Relaxed surfaces of ThNbGe (P4/nmm)

Miller indices refer to the conventional cell with roughly a = 4.1 Å, c = 7.9 Å. A slab's termination, or an adsorbate's site, needn't be the most stable one. Unless it was free, the lattice is the bulk crystal's, which may come from another functional.

A (001) slab with CO added as an adsorbate (CGe4Nb4OTh4), relaxed in r2SCAN with the first 8 atoms held:
14
Lattice="4.0694 4.0694 0 -4.0694 4.0694 0 0 0 21.5243" pbc="T T F"
Th 1.017 1.017 6.706
Th 1.017 5.087 6.706
Ge -1.017 3.052 7.657
Ge 3.052 3.052 7.657
Nb -1.017 1.017 9.512
Nb -3.052 3.052 9.512
Nb 1.017 3.052 9.512
Nb -1.017 5.087 9.512
Ge 1.063 5.138 11.218
Ge 0.954 1.011 11.409
Th -0.949 3.19 12.487
Th 2.842 3.083 12.569
C 1.045 4.635 13.263
O -0.199 5.144 13.7

A (001) slab with CO added as an adsorbate (CGe4Nb4OTh4), relaxed in r2SCAN with the first 8 atoms held:
14
Lattice="4.0694 4.0694 0 -4.0694 4.0694 0 0 0 21.5243" pbc="T T F"
Th 1.017 1.017 6.706
Th 1.017 5.087 6.706
Ge -1.017 3.052 7.657
Ge 3.052 3.052 7.657
Nb -1.017 1.017 9.512
Nb -3.052 3.052 9.512
Nb 1.017 3.052 9.512
Nb -1.017 5.087 9.512
Ge 1.063 5.087 11.218
Ge 0.966 1.017 11.404
Th -1.019 3.145 12.528
Th -1.019 7.028 12.528
C 1.064 5.087 13.232
O -0.326 5.087 13.712

A (001) slab with NH3 added as an adsorbate (Ge4H3NNb4Th4), relaxed in r2SCAN with the first 8 atoms held:
16
Lattice="4.0694 4.0694 0 -4.0694 4.0694 0 0 0 21.5243" pbc="T T F"
Th 1.017 1.017 6.706
Th 1.017 5.087 6.706
Ge -1.017 3.052 7.657
Ge 3.052 3.052 7.657
Nb -1.017 1.017 9.512
Nb -3.052 3.052 9.512
Nb 1.017 3.052 9.512
Nb -1.017 5.087 9.512
Ge 1.006 1.029 11.375
Ge 1.018 5.086 11.376
Th -1.039 3.073 12.335
Th -1.012 7.116 12.421
N 2.52 3.573 15.027
H 1.807 4.302 15.093
H 2.167 2.753 15.518
H 3.343 3.901 15.529

A (001) slab with NH3 added as an adsorbate (Ge4H3NNb4Th4), relaxed in r2SCAN with the first 8 atoms held:
16
Lattice="4.0694 4.0694 0 -4.0694 4.0694 0 0 0 21.5243" pbc="T T F"
Th 1.017 1.017 6.706
Th 1.017 5.087 6.706
Ge -1.017 3.052 7.657
Ge 3.052 3.052 7.657
Nb -1.017 1.017 9.512
Nb -3.052 3.052 9.512
Nb 1.017 3.052 9.512
Nb -1.017 5.087 9.512
Ge -3.052 5.055 11.377
Ge 1.017 5.119 11.377
Th -0.967 3.052 12.375
Th 3.002 3.052 12.375
N 1.017 3.144 14.666
H 1.017 2.215 15.087
H 0.214 3.65 15.051
H 1.821 3.65 15.051
